Relaxed point defects in CsNaSiAs2 (Fddd)

Each is one defect in a periodic cell, named by the atoms that it adds and removes. Nearby atoms may have rearranged, and its site needn't be the most stable one. Unless it was free, the lattice is the bulk crystal's, which may come from another functional.

Na in place of one As atom (As31Cs16Na17Si16, charge +2), relaxed in r2SCAN:
80
Lattice="9.0236 9.0082 0 4.5118 -13.5123 0 0 -4.5041 -14.7815" pbc="T T T"
Si 5.613 -7.826 -14.769
Si 10.145 -3.341 -14.763
Si 7.679 -14.631 -14.737
Na 5.666 -12.359 -14.697
Si 3.369 -10.085 -14.742
Na 3.359 -5.563 -14.743
Na 7.805 -1.076 -14.703
Na 10.082 1.229 -14.736
Si 10.017 -12.378 -14.642
Si 12.275 -10.052 -14.645
As 5.914 -5.847 -13.457
As 9.888 -5.341 -13.491
As 5.331 -9.79 -13.415
As 0.762 -5.038 -13.351
As 10.409 -1.361 -13.438
As 10.356 -10.398 -13.279
As 5.137 -0.853 -13.327
Na 5.781 -15.514 -12.286
Cs 3.347 -7.884 -11.056
Cs 7.854 -7.761 -11.094
Cs 8.008 -3.374 -11.132
Cs 7.925 -12.132 -10.988
Cs 8.007 1.06 -11.014
Cs 3.36 -12.108 -10.942
Cs 11.934 -8.18 -10.75
Cs 3.975 -3.539 -10.836
As 5.386 -14.988 -9.131
As 1.504 -5.417 -8.914
As 10.425 -5.345 -8.892
As 9.908 -1.387 -8.771
As 6.004 -9.822 -8.719
As 5.441 -5.955 -8.74
As 6.008 -0.872 -8.721
As 9.923 -10.441 -8.617
Si 12.454 -5.634 -7.671
Si 1.195 -3.411 -7.668
Na 5.696 -12.451 -7.584
Na 3.392 -1.161 -7.575
Si 3.426 -5.661 -7.472
Si 10.208 -3.393 -7.497
Na 3.434 -10.112 -7.385
Si 5.709 -7.885 -7.362
Na 7.957 -5.642 -7.392
Si 7.968 -1.135 -7.388
Si 5.684 1.068 -7.353
Na 10.208 1.122 -7.37
Na 8.005 3.34 -7.353
Si 7.931 -10.162 -7.343
Na 10.186 -7.86 -7.345
Na 5.721 -3.408 -7.277
As 8.333 5.994 -6.29
As 3.052 -3.685 -6.202
As 12.199 -3.746 -6.242
As 8.323 -3.093 -6.065
As 3.662 1.321 -6.08
As 7.648 -8.192 -5.997
As 3.738 -7.546 -6.037
As 7.647 0.799 -6.01
Cs 5.5 -10.176 -3.904
Cs 1.29 -1.133 -3.908
Cs 10.083 -5.59 -3.835
Cs 5.666 3.371 -3.803
Cs 5.555 -1.138 -3.735
Cs 10.123 -1.025 -3.689
Cs 5.714 -5.681 -3.559
Cs 10.188 3.397 -3.63
As 12.613 -3.771 -1.493
As 7.555 -3.037 -1.365
As 3.022 1.488 -1.448
As 8.163 -8.199 -1.334
As 3.136 -7.589 -1.257
As 3.623 -3.61 -1.296
As 8.171 0.912 -1.314
As 7.468 6.033 -1.22
Si 5.566 -12.506 -0.32
Na 12.378 -1.185 -0.129
Na 7.857 -5.59 -0.011
Na 10.062 -3.383 -0.006
Si 7.883 -1.079 -0.024
Na 5.583 1.194 -0.042

Na in place of one As atom (As31Cs16Na17Si16, charge +4), relaxed in r2SCAN:
80
Lattice="9.0236 9.0082 0 4.5118 -13.5123 0 0 -4.5041 -14.7815" pbc="T T T"
Si 3.394 -10.123 -14.751
Na 7.877 -10.031 -14.752
Si 10.184 -3.39 -14.779
Na 7.937 -1.122 -14.758
Si 10.188 -12.277 -14.673
Na 10.152 1.134 -14.674
Si 12.28 -10.139 -14.64
As 5.877 -5.792 -13.571
As 9.883 -5.412 -13.553
As 5.358 -9.804 -13.438
As 10.468 -1.443 -13.41
As 5.324 -0.795 -13.354
As 10.374 -10.387 -13.276
As 0.748 -5.208 -13.274
Cs 7.504 -7.79 -11.121
Cs 8.224 -3.368 -11.141
Cs 3.279 -7.931 -11.012
Cs 11.38 -7.78 -10.983
Cs 7.865 -12.244 -10.875
Cs 3.468 -12.135 -10.876
Na 1.037 -3.513 -10.915
Cs 4.308 -3.501 -10.943
Cs 8.02 1.178 -10.867
As 5.297 -14.97 -8.936
As 1.51 -5.332 -8.827
As 10.396 -5.276 -8.778
As 5.971 -0.83 -8.753
As 9.86 -10.38 -8.671
As 5.936 -9.829 -8.664
As 5.403 -5.946 -8.725
As 9.901 -1.346 -8.731
Na 5.645 -12.424 -7.478
Si 12.381 -5.622 -7.507
Si 1.15 -3.37 -7.491
Na 3.378 -1.143 -7.544
Na 7.951 3.416 -7.468
Na 3.386 -10.078 -7.356
Na 10.138 -7.833 -7.366
Si 3.44 -5.602 -7.419
Na 7.905 -5.598 -7.379
Si 10.165 -3.325 -7.417
Si 7.931 -1.086 -7.405
Si 5.652 1.128 -7.402
Si 7.899 -10.126 -7.341
Si 5.674 -7.868 -7.338
Na 5.689 -3.368 -7.338
Na 10.192 1.178 -7.349
As 12.145 -3.689 -6.128
As 3.074 -3.646 -6.107
As 8.237 -3.037 -6.052
As 7.628 0.881 -6.085
As 3.663 1.361 -6.078
As 8.242 5.971 -6.137
As 7.626 -8.157 -5.992
As 3.705 -7.505 -6.016
Cs 5.402 -10.168 -4.082
Cs 5.832 3.444 -4.047
Cs 10.074 -5.633 -3.918
Cs 5.639 -1.23 -3.928
Cs 1.319 -1.147 -3.938
Cs 10.149 -1.014 -3.781
Cs 5.703 -5.56 -3.684
Cs 10.223 3.363 -3.647
As 12.611 -3.85 -1.463
As 8.356 -8.051 -1.449
As 7.538 -3.053 -1.413
As 8.233 0.89 -1.376
As 3.181 -7.633 -1.262
As 3.614 -3.64 -1.311
As 2.677 1.841 -1.284
As 7.592 5.989 -1.252
Si 0.913 0.825 -0.181
Na 5.626 1.163 -0.247
Si 3.763 3.59 -0.208
Na 5.744 -7.822 -0.072
Na 10.046 -3.409 -0.115
Na 12.383 -1.215 -0.143
Si 7.884 -1.091 -0.096
Si 5.602 -3.326 -0.031
Na 3.34 -1.061 -0.049

Na in place of one As atom (As31Cs16Na17Si16, charge +1, atomic moments summing to 0.4 μB), relaxed in r2SCAN:
80
Lattice="9.0236 9.0082 0 4.5118 -13.5123 0 0 -4.5041 -14.7815" pbc="T T T"
Si 5.595 -7.816 -14.775
Na 3.282 -5.507 -14.775
Si 10.149 -3.359 -14.768
Na 5.665 -12.386 -14.69
Si 10.109 -12.374 -14.704
Si 3.377 -10.093 -14.75
Si 12.296 -10.088 -14.741
Na 7.874 -1.094 -14.734
Na 10.103 1.206 -14.706
Si 7.739 -14.492 -14.558
As 5.88 -5.825 -13.482
As 9.861 -5.344 -13.478
As 10.379 -10.392 -13.364
As 5.334 -9.783 -13.421
As 0.706 -5.166 -13.374
As 10.44 -1.396 -13.424
As 5.337 -0.804 -13.336
Na 5.738 -15.442 -12.373
Cs 7.958 -12.152 -11.112
Cs 3.31 -7.854 -11.1
Cs 7.839 -7.766 -11.144
Cs 7.994 -3.337 -11.145
Cs 7.966 1.043 -11.12
Cs 3.385 -12.139 -10.937
Cs 3.948 -3.503 -10.896
Cs 11.953 -8.204 -10.82
As 5.386 -15.002 -9.104
As 1.511 -5.414 -8.906
As 10.434 -5.359 -8.88
As 5.435 -5.958 -8.751
As 9.913 -1.396 -8.77
As 9.915 -10.456 -8.651
As 6.009 -9.834 -8.736
As 6.013 -0.876 -8.723
Na 5.704 -12.459 -7.571
Si 12.459 -5.648 -7.649
Si 1.202 -3.418 -7.643
Si 3.431 -5.656 -7.467
Si 10.213 -3.402 -7.492
Na 3.397 -1.165 -7.549
Si 7.935 -10.17 -7.356
Na 3.438 -10.12 -7.382
Si 5.713 -7.893 -7.376
Na 7.962 -5.652 -7.39
Si 7.972 -1.143 -7.388
Si 5.687 1.068 -7.361
Na 10.21 1.118 -7.37
Na 7.996 3.332 -7.371
Na 10.192 -7.879 -7.343
Na 5.721 -3.415 -7.282
As 8.338 5.98 -6.263
As 12.198 -3.753 -6.226
As 3.061 -3.69 -6.174
As 8.323 -3.102 -6.062
As 3.677 1.329 -6.07
As 7.646 -8.207 -6.004
As 3.753 -7.546 -6.041
As 7.646 0.792 -6.013
Cs 5.512 -10.179 -3.835
Cs 10.101 -5.618 -3.768
Cs 1.252 -1.122 -3.792
Cs 5.541 -1.117 -3.716
Cs 10.151 -1.077 -3.673
Cs 5.619 3.36 -3.687
Cs 10.149 3.432 -3.607
Cs 5.726 -5.695 -3.531
As 12.537 -3.787 -1.55
As 7.536 -3.028 -1.364
As 8.206 -8.154 -1.305
As 3.133 -7.592 -1.274
As 3.616 -3.611 -1.304
As 8.18 0.896 -1.338
As 2.925 1.611 -1.253
As 7.557 5.967 -1.278
Si 5.403 -12.408 -0.188
Na 12.355 -1.21 -0.131
Na 5.557 1.238 -0.056
Na 7.866 -5.59 -0.021
Na 10.071 -3.381 -0.034
Si 7.867 -1.072 -0.026

Na in place of one As atom (As31Cs16Na17Si16, charge +3, atomic moments summing to 0.4 μB), relaxed in r2SCAN:
80
Lattice="9.0236 9.0082 0 4.5118 -13.5123 0 0 -4.5041 -14.7815" pbc="T T T"
Si 3.381 -10.14 -14.756
Na 7.873 -10.031 -14.767
Si 10.167 -3.407 -14.772
Na 7.91 -1.136 -14.754
Si 5.402 -16.9 -14.663
Si 10.161 -12.271 -14.717
Si 12.33 -10.124 -14.662
Na 10.128 1.124 -14.67
As 5.85 -5.814 -13.57
As 9.838 -5.411 -13.522
As 5.349 -9.821 -13.449
As 10.457 -1.46 -13.408
As 5.28 -0.796 -13.435
As 10.365 -10.383 -13.329
As 0.743 -5.293 -13.26
Cs 3.261 -7.89 -11.067
Cs 7.523 -7.798 -11.141
Cs 8.211 -3.351 -11.116
Cs 11.394 -7.792 -11.049
Na 1.031 -3.502 -11.019
Cs 4.292 -3.487 -10.984
Cs 7.9 -12.241 -10.928
Cs 3.476 -12.147 -10.877
Cs 8.008 1.215 -10.92
As 5.297 -14.982 -8.948
As 1.53 -5.306 -8.843
As 10.401 -5.287 -8.78
As 5.983 -0.83 -8.764
As 9.866 -10.375 -8.684
As 5.941 -9.83 -8.685
As 5.408 -5.943 -8.734
As 9.916 -1.343 -8.732
Na 5.65 -12.428 -7.486
Si 12.39 -5.625 -7.51
Si 1.16 -3.364 -7.49
Na 3.381 -1.148 -7.545
Na 7.962 3.431 -7.48
Si 7.9 -10.129 -7.355
Na 10.14 -7.835 -7.351
Si 3.447 -5.596 -7.421
Na 7.911 -5.609 -7.359
Si 10.175 -3.328 -7.422
Si 7.943 -1.084 -7.412
Si 5.66 1.132 -7.416
Na 10.208 1.192 -7.374
Na 3.404 -10.077 -7.348
Si 5.677 -7.871 -7.35
Na 5.693 -3.366 -7.336
As 12.152 -3.691 -6.132
As 3.078 -3.647 -6.095
As 8.248 -3.033 -6.054
As 7.637 0.887 -6.099
As 3.67 1.361 -6.095
As 8.255 5.978 -6.128
As 7.617 -8.175 -5.991
As 3.718 -7.503 -6.017
Cs 5.43 -10.182 -3.978
Cs 5.812 3.435 -4.012
Cs 5.628 -1.196 -3.906
Cs 10.125 -5.594 -3.843
Cs 1.301 -1.129 -3.84
Cs 5.707 -5.579 -3.657
Cs 10.184 -1.037 -3.75
Cs 10.203 3.375 -3.63
As 8.314 -8.04 -1.489
As 12.687 -3.803 -1.391
As 7.519 -3.051 -1.416
As 8.223 0.875 -1.382
As 3.167 -7.651 -1.259
As 3.596 -3.651 -1.311
As 2.767 1.69 -1.273
As 7.586 5.974 -1.262
Na 5.606 1.128 -0.251
Si 3.762 3.534 -0.337
Na 10.081 -3.395 -0.168
Si 7.862 -1.098 -0.085
Na 5.736 -7.882 -0.04
Si 5.583 -3.335 -0.037
Na 12.375 -1.21 -0.036
Na 3.257 -1.034 -0.043

Si in place of one Na atom (As32Cs16Na15Si17, charge +3), relaxed in r2SCAN:
80
Lattice="9.0236 9.0082 0 4.5118 -13.5123 0 0 -4.5041 -14.7815" pbc="T T T"
Na 3.481 -5.534 -14.774
Na 7.801 -1.225 -14.755
Na 12.41 -5.628 -14.652
Si 5.58 -7.757 -14.599
Si 5.702 1.003 -14.604
As 0.912 -5.734 -13.556
As 6.035 -15.126 -13.468
As 10.468 -10.425 -13.524
As 5.324 -9.842 -13.522
As 9.758 -5.151 -13.469
As 10.369 -1.025 -13.547
As 5.91 -5.837 -13.271
As 5.364 -0.913 -13.276
Cs 3.299 -12.229 -10.99
Cs 12.486 -8.032 -11.002
Cs 3.347 -7.854 -10.976
Cs 7.939 1.109 -10.967
Cs 7.777 -12.446 -10.898
Cs 8.018 -7.813 -10.9
Cs 7.744 -3.439 -10.857
Cs 3.554 -3.32 -10.869
As 9.858 -10.424 -8.754
As 5.324 -14.938 -8.748
As 5.934 -9.829 -8.743
As 5.351 -5.912 -8.709
As 1.443 -5.325 -8.741
As 10.459 -5.341 -8.742
As 9.854 -1.421 -8.744
As 5.931 -0.848 -8.725
Na 5.626 -12.389 -7.402
Na 3.383 -10.131 -7.403
Si 7.896 -10.128 -7.404
Si 5.645 -7.879 -7.38
Na 10.157 -7.888 -7.388
Si 3.387 -5.629 -7.374
Na 7.907 -5.628 -7.365
Si 12.405 -5.631 -7.385
Si 1.124 -3.374 -7.389
Si 10.154 -3.382 -7.393
Na 3.37 -1.134 -7.4
Si 7.899 -1.13 -7.39
Si 5.642 1.127 -7.41
Na 10.159 1.132 -7.411
Na 7.901 3.383 -7.413
Na 5.642 -3.375 -7.338
As 7.609 0.842 -6.072
As 3.671 1.413 -6.081
As 7.603 -8.178 -6.039
As 3.683 -7.591 -6.032
As 3.071 -3.674 -6.026
As 12.106 -3.673 -6.037
As 8.208 -3.081 -6.032
As 8.198 5.924 -6.03
Cs 5.559 -10.218 -3.9
Cs 5.536 -1.09 -3.883
Cs 10.24 -1.048 -3.879
Cs 5.744 3.342 -3.892
Cs 10.205 -5.784 -3.815
Cs 5.595 -5.492 -3.801
Cs 1.236 -1.101 -3.809
Cs 10.04 3.336 -3.813
As 8.101 0.856 -1.491
As 3.18 1.401 -1.501
As 8.402 -8.264 -1.311
As 3.069 -7.578 -1.273
As 12.723 -3.681 -1.278
As 7.388 -2.993 -1.312
As 3.272 -3.582 -1.239
As 8.004 5.829 -1.238
Si 1.261 1.066 -0.166
Si 10.02 1.186 -0.157
Na 7.893 -5.628 -0.094
Na 5.728 -7.977 -0.03
Si 3.379 -5.629 -0.012
Si 1.126 -3.38 -0.013
Na 10.065 -3.287 -0.039
Si 7.777 -1.017 0.001
Na 5.64 1.13 -0.004
Si 3.501 3.27 -0.003
Si 7.901 7.882 -0.017

Si in place of one Na atom (As32Cs16Na15Si17, charge +2, atomic moments summing to 0.5 μB), relaxed in r2SCAN:
80
Lattice="9.0236 9.0082 0 4.5118 -13.5123 0 0 -4.5041 -14.7815" pbc="T T T"
Na 3.482 -5.533 -14.776
Na 7.8 -1.227 -14.755
Si 5.585 -7.799 -14.659
Na 12.413 -5.632 -14.686
Si 5.694 1.043 -14.661
As 0.932 -5.63 -13.556
As 10.467 -10.417 -13.502
As 5.324 -9.852 -13.501
As 10.351 -1.132 -13.545
As 6.01 -15.068 -13.445
As 9.785 -5.208 -13.446
As 5.928 -5.875 -13.314
As 5.347 -0.878 -13.315
Cs 12.495 -8.008 -11.054
Cs 7.764 -12.425 -10.953
Cs 3.289 -12.252 -11.039
Cs 3.342 -7.828 -11.049
Cs 7.945 1.078 -11.042
Cs 8.028 -7.83 -10.949
Cs 7.748 -3.439 -10.896
Cs 3.552 -3.322 -10.916
As 9.853 -10.431 -8.761
As 5.937 -9.827 -8.75
As 5.324 -14.938 -8.748
As 5.354 -5.912 -8.715
As 1.448 -5.32 -8.745
As 10.456 -5.339 -8.736
As 9.851 -1.422 -8.749
As 5.936 -0.845 -8.731
Na 5.626 -12.388 -7.401
Na 3.383 -10.131 -7.41
Si 7.896 -10.131 -7.406
Si 5.647 -7.88 -7.384
Na 10.156 -7.89 -7.391
Si 3.391 -5.629 -7.376
Si 12.405 -5.631 -7.384
Si 1.123 -3.373 -7.387
Si 10.153 -3.379 -7.391
Na 3.371 -1.135 -7.399
Si 7.9 -1.128 -7.391
Si 5.64 1.126 -7.412
Na 10.159 1.135 -7.408
Na 7.899 3.384 -7.422
Na 7.905 -5.625 -7.342
Na 5.642 -3.373 -7.334
As 7.604 0.842 -6.069
As 3.675 1.414 -6.075
As 7.601 -8.184 -6.038
As 3.689 -7.588 -6.032
As 3.068 -3.679 -6.021
As 12.104 -3.674 -6.035
As 8.21 -3.072 -6.026
As 8.197 5.925 -6.027
Cs 5.561 -10.201 -3.852
Cs 10.207 -5.765 -3.76
Cs 5.544 -1.081 -3.835
Cs 10.241 -1.065 -3.827
Cs 5.735 3.339 -3.85
Cs 5.59 -5.511 -3.737
Cs 1.24 -1.13 -3.747
Cs 10.032 3.367 -3.747
As 3.144 1.418 -1.458
As 8.138 0.839 -1.448
As 8.347 -8.242 -1.333
As 3.075 -7.579 -1.308
As 12.717 -3.684 -1.312
As 7.443 -3.015 -1.333
As 3.364 -3.573 -1.231
As 7.912 5.818 -1.232
Na 7.893 -5.628 -0.07
Si 1.217 1.078 -0.109
Si 10.065 1.174 -0.101
Na 5.705 -7.952 -0.031
Si 3.375 -5.636 -0.011
Na 10.087 -3.308 -0.04
Si 7.818 -1.056 0.001
Na 5.64 1.129 -0.003
Si 3.461 3.309 -0.002
Si 10.15 5.627 -0.001
Si 7.904 7.885 -0.015

One Na vacancy (As72Cs36Na35Si36, charge -1), relaxed in r2SCAN:
179
Lattice="13.5355 13.5123 0 13.5355 -13.5123 0 0 13.5123 -14.7815" pbc="T T T"
Na 12.406 3.38 -14.776
Si 19.177 5.631 -14.778
Na 7.895 7.883 -14.778
Si 12.419 7.889 -14.774
Na 16.923 7.874 -14.751
Si 23.685 10.134 -14.778
Na 3.385 12.385 -14.776
Si 16.901 12.401 -14.777
Na 12.576 12.561 -14.776
Na 16.75 16.72 -14.777
Si 12.424 16.876 -14.779
Na 12.403 21.403 -14.752
Si 16.905 21.389 -14.775
Si 14.7 10.128 -14.721
Si 14.626 19.149 -14.721
As 9.881 12.708 -13.486
As 19.445 16.57 -13.485
As 14.966 3.077 -13.427
As 9.844 3.676 -13.436
As 10.448 7.595 -13.437
As 19.486 7.576 -13.417
As 14.369 8.14 -13.408
As 5.342 8.171 -13.438
As 5.947 12.088 -13.435
As 14.997 12.071 -13.396
As 23.993 12.084 -13.422
As 0.824 12.688 -13.427
As 18.888 12.678 -13.439
As 10.439 16.598 -13.437
As 5.333 17.194 -13.422
As 14.328 17.206 -13.397
As 14.956 21.137 -13.408
As 9.84 21.701 -13.417
Cs 12.544 14.596 -11.258
Cs 16.779 14.681 -11.26
Cs 12.368 10.199 -11.188
Cs 16.957 19.078 -11.187
Cs 12.318 1.128 -11.083
Cs 17.006 1.123 -11.083
Cs 7.806 5.643 -11.127
Cs 12.467 5.642 -11.1
Cs 16.829 5.639 -11.082
Cs 21.508 5.602 -11.093
Cs 3.323 10.122 -11.1
Cs 7.984 10.12 -11.126
Cs 17.017 10.141 -11.077
Cs 26.03 10.126 -11.082
Cs 21.351 10.162 -11.093
Cs 7.883 14.65 -11.131
Cs 21.441 14.626 -11.132
Cs 12.309 19.136 -11.08
As 5.315 3.06 -8.774
As 10.46 3.675 -8.753
As 9.843 7.576 -8.761
As 5.948 8.189 -8.76
As 5.331 12.089 -8.753
As 14.356 12.079 -8.752
As 10.474 12.704 -8.773
As 14.97 17.198 -8.752
As 9.854 -1.423 -8.739
As 14.964 -0.829 -8.748
As 14.362 3.081 -8.75
As 19.472 3.675 -8.738
As 0.819 7.585 -8.742
As 18.873 7.582 -8.737
As 14.972 8.18 -8.741
As 23.989 8.182 -8.737
As 19.484 12.678 -8.748
As 9.842 16.599 -8.748
Si 12.407 -5.633 -7.379
Si 10.152 -3.376 -7.385
Na 14.663 -3.375 -7.352
Si 7.9 -1.123 -7.385
Na 12.415 -1.125 -7.368
Si 16.916 -1.129 -7.388
Na 10.155 1.131 -7.364
Si 14.663 1.126 -7.393
Na 19.172 1.122 -7.364
Na 7.887 3.373 -7.432
Si 12.411 3.381 -7.389
Na 16.911 3.377 -7.368
Si 21.428 3.375 -7.384
Si 1.13 5.632 -7.391
Na 5.634 5.626 -7.409
Si 10.148 5.627 -7.402
Na 14.664 5.627 -7.353
Si 19.174 5.628 -7.384
Na 23.685 5.629 -7.364
Na 3.386 7.883 -7.405
Si 7.896 7.882 -7.4
Na 12.405 7.882 -7.407
Si 16.92 7.885 -7.379
Na 21.431 7.882 -7.378
Si 5.642 10.138 -7.401
Na 10.158 10.139 -7.408
Si 14.661 10.132 -7.391
Na 19.178 10.136 -7.364
Na 7.903 12.391 -7.431
Si 12.41 12.389 -7.394
Na 16.919 12.387 -7.423
Si 10.156 14.643 -7.404
Na 14.664 14.639 -7.399
Si 19.17 14.634 -7.404
Na 12.408 16.89 -7.423
Si 16.917 16.888 -7.395
As 12.098 -3.684 -6.021
As 17.232 -3.078 -6.035
As 7.585 0.832 -6.04
As 16.603 0.813 -6.025
As 12.724 1.44 -6.025
As 21.742 1.42 -6.039
As 3.085 5.329 -6.036
As 12.095 5.331 -6.037
As 21.117 5.318 -6.018
As 8.192 5.927 -6.048
As 17.229 5.936 -6.021
As 26.253 5.929 -6.025
As 7.6 9.838 -6.048
As 16.61 9.836 -6.026
As 12.708 10.435 -6.036
As 21.746 10.447 -6.017
As 12.103 14.341 -6.039
As 17.225 14.937 -6.038
Cs 14.718 -5.566 -3.684
Cs 19.271 -1.151 -3.681
Cs 5.593 -1.121 -3.677
Cs 1.046 3.397 -3.694
Cs 5.716 3.368 -3.689
Cs 10.055 3.405 -3.682
Cs 23.733 3.375 -3.676
Cs 14.609 7.819 -3.685
Cs 5.552 7.908 -3.682
Cs 10.24 7.86 -3.683
Cs 10.074 12.399 -3.69
Cs 14.745 12.37 -3.695
Cs 10.077 -5.599 -3.648
Cs 10.262 -1.127 -3.622
Cs 19.064 3.382 -3.623
Cs 19.25 7.853 -3.648
Cs 14.622 -0.998 -3.483
Cs 14.706 3.249 -3.482
As 17.227 -8.183 -1.356
As 21.738 -3.683 -1.359
As 8.161 0.837 -1.375
As 17.238 0.79 -1.38
As 26.247 0.826 -1.356
As 3.079 1.427 -1.356
As 21.163 1.416 -1.375
As 12.085 1.464 -1.383
As 7.588 5.936 -1.359
As 12.098 10.436 -1.356
As 12.103 -7.578 -1.348
As 12.733 -3.643 -1.294
As 7.604 -3.083 -1.345
As 16.629 -3.098 -1.331
As 21.721 5.336 -1.344
As 12.697 5.35 -1.332
As 16.592 5.898 -1.296
As 17.222 9.832 -1.348
Si 19.18 1.089 -0.053
Si 10.146 1.163 -0.054
Si 10.146 -7.877 0.001
Na 14.664 -7.889 -0.019
Si 5.644 -3.382 0.001
Na 19.175 -3.377 -0.001
Na 10.188 -3.341 -0.005
Si 7.902 -1.113 -0.012
Na 21.437 -1.128 -0.002
Si 1.128 1.126 0.001
Na 5.633 1.128 -0.001
Na 23.693 1.125 -0.001
Si 3.383 3.379 -0.001
Na 7.889 3.381 0
Si 21.423 3.366 -0.012
Na 10.151 5.629 -0.001
Na 19.137 5.594 -0.005
Si 7.895 7.883 0.001
Na 14.662 10.142 -0.019
Si 12.406 12.386 -0.001
